Relaxed surfaces of HfSbTa2 (P42/mmc)

Miller indices refer to the conventional cell with roughly a = 5.3 Å, c = 5.4 Å. A slab's termination, or an adsorbate's site, needn't be the most stable one. Unless it was free, the lattice is the bulk crystal's, which may come from another functional.

A (112) slab (10 Hf, 10 Sb and 20 Ta atoms), relaxed in r2SCAN:
40
Lattice="7.5759 0 0 0 9.2717 0 0 0 24.8247" pbc="T T F"
Ta 4.503 2.535 7.806
Ta 6.861 7.17 7.806
Hf 7.255 3.494 7.933
Hf 4.109 8.129 7.933
Sb 1.776 1.408 8.055
Sb 2.012 6.044 8.055
Ta 6.366 0.703 8.683
Ta 4.998 5.339 8.683
Ta 2.927 3.809 9.739
Ta 0.861 8.445 9.739
Hf 3.791 0.673 10.126
Hf 7.573 5.309 10.126
Sb 5.694 3.022 10.374
Sb 5.67 7.658 10.374
Ta 0.927 2.332 10.77
Ta 2.861 6.968 10.77
Ta 6.656 0.7 11.834
Ta 4.708 5.336 11.834
Hf 3.696 2.298 12.412
Sb 1.894 4.616 12.412
Hf 0.092 6.933 12.412
Sb 1.894 9.251 12.412
Ta 6.656 3.895 12.99
Ta 4.708 8.531 12.99
Ta 0.927 2.263 14.055
Ta 2.861 6.899 14.055
Sb 5.694 1.573 14.451
Sb 5.67 6.209 14.451
Hf 3.791 3.922 14.698
Hf 7.573 8.558 14.698
Ta 2.927 0.786 15.086
Ta 0.861 5.422 15.086
Ta 6.366 3.892 16.142
Ta 4.998 8.528 16.142
Sb 1.776 3.187 16.77
Sb 2.012 7.823 16.77
Hf 7.255 1.102 16.891
Hf 4.109 5.737 16.891
Ta 4.503 2.061 17.019
Ta 6.861 6.696 17.019

A (101) slab (6 Hf, 6 Sb and 12 Ta atoms), relaxed in r2SCAN with the first 8 atoms held:
24
Lattice="5.357 0 0 0 7.5676 0 0 0 25.4054" pbc="T T F"
Hf 0 4.719 11.284
Ta 2.678 6.609 11.286
Ta 1.337 1.879 12.23
Ta 4.02 1.879 12.23
Ta 2.678 4.717 13.174
Hf 0 6.607 13.176
Sb 0 3.767 14.122
Sb 2.678 7.551 14.122
Hf 0 0.457 7.505
Ta 2.678 3.215 7.652
Ta 1.346 5.618 8.638
Ta 4.011 5.618 8.638
Ta 2.678 0.974 9.139
Hf 0 2.823 9.134
Sb 0 0.043 10.377
Sb 2.678 3.714 10.437
Hf 0 1.025 15.066
Ta 2.678 2.725 15.076
Ta 1.343 5.687 15.953
Ta 4.014 5.687 15.953
Ta 2.678 0.714 16.893
Hf 0 3.076 17.051
Sb 0 0.027 17.827
Sb 2.678 3.774 17.81

A (001) slab (12 Hf, 12 Sb and 24 Ta atoms), relaxed in r2SCAN:
48
Lattice="5.357 0 0 0 10.7139 0 0 0 31.0356" pbc="T T F"
Sb 2.678 10.644 7.495
Ta 1.338 8.021 7.815
Ta 4.019 8.021 7.815
Hf 0 10.488 8.611
Hf 0 5.579 8.654
Sb 0 2.67 10.029
Ta 2.678 6.629 9.997
Ta 2.678 1.286 10.172
Ta 2.678 9.342 10.187
Ta 2.678 3.969 10.402
Sb 0 8.031 10.362
Hf 0 0.059 11.442
Hf 0 5.304 11.439
Sb 2.678 0.028 12.843
Ta 1.338 2.707 12.763
Ta 4.019 2.707 12.763
Sb 2.678 5.415 12.889
Ta 1.338 8.076 12.917
Ta 4.019 8.076 12.917
Hf 0 5.396 14.173
Hf 0 10.7 14.175
Sb 0 2.695 15.443
Ta 2.678 1.359 15.521
Ta 2.678 6.715 15.514
Ta 2.678 9.401 15.484
Ta 2.678 4.044 15.551
Sb 0 8.052 15.593
Hf 0 0.039 16.863
Hf 0 5.343 16.861
Sb 2.678 0.058 18.146
Ta 1.338 2.719 18.118
Ta 4.019 2.719 18.118
Sb 2.678 5.385 18.192
Ta 1.338 8.064 18.272
Ta 4.019 8.064 18.272
Hf 0 5.416 19.594
Hf 0 10.661 19.597
Ta 2.678 9.326 20.633
Sb 0 2.674 20.674
Ta 2.678 3.985 20.848
Ta 2.678 6.643 20.864
Ta 2.678 1.272 21.038
Sb 0 8.027 21.006
Hf 0 0.222 22.381
Hf 0 5.131 22.424
Ta 1.338 2.664 23.22
Ta 4.019 2.664 23.22
Sb 2.678 5.287 23.541

A (212) slab (24 Hf, 24 Sb and 48 Ta atoms), relaxed in r2SCAN:
96
Lattice="11.9785 0 0 4.7914 14.3567 0 0 0 25.7034" pbc="T T F"
Hf 4.997 13.822 7.545
Sb 9.646 0.937 7.594
Hf 2.44 6.755 7.623
Ta 2.542 0.911 8.281
Ta 4.893 8.088 8.271
Sb 8.212 5.123 8.435
Ta 4.91 5.345 8.443
Sb 10.677 12.313 8.448
Ta 7.394 12.479 8.485
Ta 11.146 4.88 8.571
Ta 13.625 12.106 8.564
Ta 12.114 2.04 9.002
Ta 14.531 9.272 9.032
Hf 7.258 0.87 9.215
Hf 2.175 4.356 9.153
Hf 9.77 8.08 9.205
Hf 4.628 11.497 9.186
Sb 4.8 2.469 9.281
Sb 7.222 9.606 9.28
Ta 9.634 2.832 9.845
Ta 12.068 10.004 9.869
Ta 12.438 6.768 10.031
Ta 14.879 13.886 10.134
Ta 6.414 6.678 10.18
Ta 8.846 13.858 10.196
Sb 3.407 6.803 10.349
Sb 5.835 13.963 10.34
Ta 7.176 3.531 10.744
Ta 9.611 10.701 10.715
Hf 2.35 2.215 11.017
Hf 9.603 5.897 10.972
Hf 4.767 9.383 11.027
Hf 12.025 13.044 11.007
Sb 11.969 4.029 11.191
Sb 14.383 11.193 11.208
Ta 4.764 4.469 11.431
Ta 7.185 11.624 11.445
Ta 5.421 1.185 11.947
Ta 7.818 8.364 11.934
Ta 13.7 8.443 11.949
Sb 8.379 1.192 12.008
Ta 11.323 1.265 11.952
Sb 10.763 8.38 12.027
Ta 2.38 5.134 12.439
Ta 4.793 12.309 12.437
Hf 9.523 3.806 12.822
Sb 7.184 5.604 12.849
Hf 11.924 10.98 12.83
Hf 2.456 0.209 12.882
Hf 4.846 7.391 12.874
Sb 9.586 12.768 12.855
Ta 11.977 6.063 13.266
Ta 14.389 13.238 13.265
Sb 3.599 2.823 13.696
Sb 6.007 9.992 13.677
Ta 6.558 2.83 13.757
Ta 12.634 2.751 13.752
Ta 15.049 9.929 13.754
Ta 8.952 10.008 13.77
Ta 9.585 6.748 14.258
Ta 12.006 13.903 14.273
Sb 14.366 7.179 14.496
Sb 4.8 14.343 14.513
Hf 9.628 1.8 14.687
Hf 4.744 5.328 14.697
Hf 12.003 8.989 14.677
Hf 7.167 12.475 14.731
Ta 4.802 0.485 14.959
Ta 7.159 7.671 14.988
Sb 10.934 4.409 15.364
Sb 13.363 11.569 15.354
Ta 7.924 4.514 15.508
Ta 10.356 11.694 15.523
Ta 1.891 4.486 15.57
Ta 4.332 11.604 15.673
Ta 4.702 8.368 15.835
Ta 2.344 1.183 15.858
Sb 7.179 1.546 16.423
Sb 9.548 8.766 16.423
Hf 4.721 3.145 16.488
Hf 12.142 6.875 16.518
Hf 7 10.292 16.498
Hf 14.595 14.016 16.551
Ta 11.843 1.975 16.702
Ta 14.217 9.1 16.671
Ta 3.144 6.266 17.14
Ta 5.623 13.492 17.132
Ta 9.376 5.893 17.219
Sb 6.093 6.059 17.255
Ta 11.86 13.027 17.26
Sb 8.558 13.249 17.268
Ta 9.437 3.105 17.422
Ta 11.876 10.284 17.432
Sb 2.332 3.078 18.109
Hf 14.33 11.617 18.08
Hf 11.773 4.55 18.159

A (102) slab (10 Hf, 10 Sb and 20 Ta atoms), relaxed in r2SCAN with the first 16 atoms held:
40
Lattice="5.357 0 0 0 11.9733 0 0 0 26.3584" pbc="T T F"
Sb 2.678 2.386 11.087
Ta 2.678 7.177 11.684
Hf 0 2.983 12.283
Sb 0 5.976 12.283
Hf 0 8.969 12.283
Ta 1.337 11.963 12.283
Ta 4.02 11.963 12.283
Ta 2.678 4.775 12.882
Sb 2.678 9.566 13.479
Ta 2.678 2.383 14.075
Sb 0 1.183 14.674
Hf 0 4.176 14.674
Ta 1.337 7.169 14.674
Ta 4.02 7.169 14.674
Hf 0 10.163 14.674
Ta 2.678 11.955 15.274
Hf 0 0.192 7.392
Sb 0 3.633 7.416
Hf 0 6.62 7.382
Ta 1.278 9.521 7.723
Ta 4.079 9.521 7.723
Ta 2.678 2.7 8.258
Sb 2.678 7.111 8.716
Ta 2.678 0.09 9.101
Hf 0 1.77 9.742
Hf 0 7.774 9.848
Ta 1.351 4.766 9.916
Ta 4.006 4.766 9.916
Sb 0 10.809 9.992
Ta 2.678 9.559 10.419
Sb 2.678 4.763 15.688
Ta 2.678 9.58 16.42
Ta 1.351 2.477 16.933
Ta 4.006 2.477 16.933
Sb 0 8.414 17.118
Hf 0 11.63 17.233
Hf 0 5.384 17.31
Ta 2.678 6.964 17.381
Sb 2.678 0.102 18.225
Ta 2.678 4.463 18.462

A (211) slab (10 Hf, 10 Sb and 20 Ta atoms), relaxed in r2SCAN:
40
Lattice="7.5676 0 0 0.0166 9.2717 0 0 0 24.8399" pbc="T T F"
Hf 4.559 5.797 7.62
Ta 6.734 0.945 7.813
Sb 1.837 4.65 8.041
Sb 1.958 9.096 8.021
Ta 4.098 1.942 8.117
Ta 7.319 6.732 8.166
Hf 6.397 3.826 8.586
Ta 4.983 8.514 8.764
Hf 0.92 2.314 9.698
Ta 2.883 6.919 9.753
Ta 3.783 3.779 10.108
Ta 7.553 8.461 10.185
Sb 5.618 6.1 10.342
Sb 5.729 1.546 10.423
Ta 0.877 5.465 10.73
Hf 2.883 0.791 10.751
Ta 6.655 3.841 11.856
Hf 4.707 8.47 11.893
Sb 1.888 3.099 12.42
Ta 3.67 5.404 12.371
Sb 1.896 7.734 12.42
Ta 0.106 0.793 12.469
Hf 6.653 6.999 12.947
Ta 4.688 2.356 12.984
Ta 2.898 0.732 14.11
Hf 0.893 5.406 14.089
Sb 5.614 4.651 14.417
Sb 5.725 0.097 14.498
Ta 7.56 2.418 14.732
Ta 3.806 7.008 14.655
Hf 2.855 3.883 15.142
Ta 0.91 8.549 15.087
Ta 6.377 6.954 16.076
Hf 4.946 2.371 16.254
Ta 7.245 4.255 16.723
Ta 4.041 8.736 16.674
Sb 1.939 1.547 16.799
Sb 1.834 6.372 16.819
Ta 4.609 5.252 17.027
Hf 6.784 0.4 17.22
